Relaxed surfaces of PtPdIn2 (P4/mmm)

Miller indices refer to the conventional cell with roughly a = 3.2 Å, c = 6.7 Å. A slab's termination, or an adsorbate's site, needn't be the most stable one. Unless it was free, the lattice is the bulk crystal's, which may come from another functional.

A (102) slab (14 In, 7 Pd and 7 Pt atoms), relaxed in r2SCAN:
28
Lattice="3.2954 0 0 0 9.2362 0 0 0 28.1924" pbc="T T F"
In 1.648 4.424 7.005
In 1.648 8.923 6.985
Pd 0 2.028 7.149
Pt 0 6.685 7.445
In 1.648 2.102 9.291
Pt 0 4.402 9.519
Pd 0 9.051 9.548
In 1.648 6.735 9.605
Pt 0 2.18 11.557
In 1.648 4.476 11.795
In 1.648 9.091 11.794
Pd 0 6.796 11.97
In 1.648 2.143 13.946
Pd 0 4.448 14.096
Pt 0 9.066 14.096
In 1.648 6.754 14.246
Pd 0 2.101 16.223
In 1.648 4.421 16.398
In 1.648 9.042 16.399
Pt 0 6.716 16.635
In 1.648 2.162 18.588
Pd 0 9.082 18.644
Pt 0 4.494 18.673
In 1.648 6.794 18.901
Pt 0 2.211 20.747
Pd 0 6.869 21.044
In 1.648 4.472 21.187
In 1.648 9.21 21.207

A (103) slab (28 In, 14 Pd and 14 Pt atoms), relaxed in r2SCAN:
56
Lattice="6.5907 0 0 0 11.8154 0 0 0 26.9728" pbc="T T F"
Pd 0 2.384 7.376
In 1.67 4.426 7.546
In 4.92 4.426 7.546
Pt 3.295 6.421 8.422
In 1.636 8.612 8.371
In 4.955 8.612 8.371
Pt 0 6.45 8.496
In 1.692 1.142 9.016
In 4.899 1.142 9.016
Pd 0 10.772 8.988
Pd 3.295 10.668 9.07
Pt 3.295 3.321 9.626
Pt 0 3.661 9.917
In 1.683 5.832 10.538
In 4.908 5.832 10.538
Pd 3.295 8.085 11.074
Pd 0 8.028 11.214
In 1.567 10.323 11.169
In 5.023 10.323 11.169
Pt 3.295 0.789 11.413
Pt 0 0.954 11.374
In 1.711 3.078 11.971
In 4.88 3.078 11.971
Pd 0 5.294 12.752
Pd 3.295 5.299 12.822
In 1.702 7.544 13.306
In 4.889 7.544 13.306
Pt 3.295 9.972 13.309
In 1.593 0.329 13.667
In 4.997 0.329 13.667
Pt 0 9.717 13.664
Pd 0 2.575 14.151
Pd 3.295 2.579 14.22
In 1.584 4.795 15.002
In 5.006 4.795 15.002
Pt 3.295 6.919 15.598
Pt 0 7.085 15.559
In 1.728 9.366 15.804
In 4.863 9.366 15.804
Pd 3.295 11.661 15.759
Pd 0 11.604 15.899
In 1.612 2.042 16.435
In 4.978 2.042 16.435
Pt 3.295 4.212 17.056
Pt 0 4.552 17.347
Pd 0 9.021 17.903
In 1.603 6.731 17.956
In 4.988 6.731 17.956
Pd 3.295 8.917 17.985
Pt 3.295 1.424 18.477
Pt 0 1.453 18.551
In 1.66 11.077 18.601
In 4.931 11.077 18.601
In 1.625 3.447 19.426
In 4.966 3.447 19.426
Pd 3.295 5.49 19.597

A (111) slab (28 In, 14 Pd and 14 Pt atoms), relaxed in r2SCAN:
56
Lattice="7.2614 0 0 -2.991 8.8278 0 0 0 29.6864" pbc="T T F"
Pd 3.114 1.14 7.59
In 2.089 8.145 7.602
In 3.625 3.768 7.756
Pt 4.206 6.412 8.303
In 0.712 0.302 8.421
Pt 5.77 2.022 8.498
In -0.809 4.727 8.554
Pd -0.127 7.424 9.265
Pd 1.283 2.947 9.363
In 2.007 5.646 9.748
In 3.589 1.355 10.122
Pt 2.82 8.365 10.335
Pt 4.093 4.027 10.817
In 4.968 6.633 10.893
In 6.399 2.345 11.075
Pd 1.255 0.488 11.339
Pd -0.102 5.009 11.547
In 0.566 7.715 11.93
In 1.954 3.228 12.195
Pt 2.735 6.06 12.58
Pt 4.274 1.673 12.89
In 3.472 8.695 13.07
In 4.94 4.276 13.37
Pd -1.613 6.92 13.614
Pd -0.139 2.516 13.867
In 2.034 0.727 14.148
In 0.621 5.162 14.305
Pt 1.347 7.868 14.587
Pt 2.707 3.346 15.1
In 3.434 6.053 15.381
In 5.011 1.66 15.538
Pd 4.194 8.699 15.82
Pd 5.668 4.295 16.072
In -0.886 6.939 16.316
In 0.583 2.519 16.617
Pt 2.771 0.714 16.796
Pt 1.319 5.155 17.106
In 2.101 7.987 17.491
In 3.488 3.499 17.757
Pd 4.157 6.206 18.139
Pd 5.79 1.899 18.347
In 0.646 0.042 18.612
In -0.914 4.582 18.793
Pt -0.039 7.188 18.869
Pt 1.234 2.85 19.352
In 3.456 1.032 19.564
In 2.047 5.568 19.938
Pd 2.771 8.268 20.323
Pd 4.181 3.79 20.422
In 4.863 6.488 21.133
Pt 1.276 0.365 21.189
In 6.334 2.085 21.265
Pt -0.152 4.803 21.384
In 0.429 7.446 21.93
Pd 3.932 1.247 22.096
In 1.965 3.07 22.084
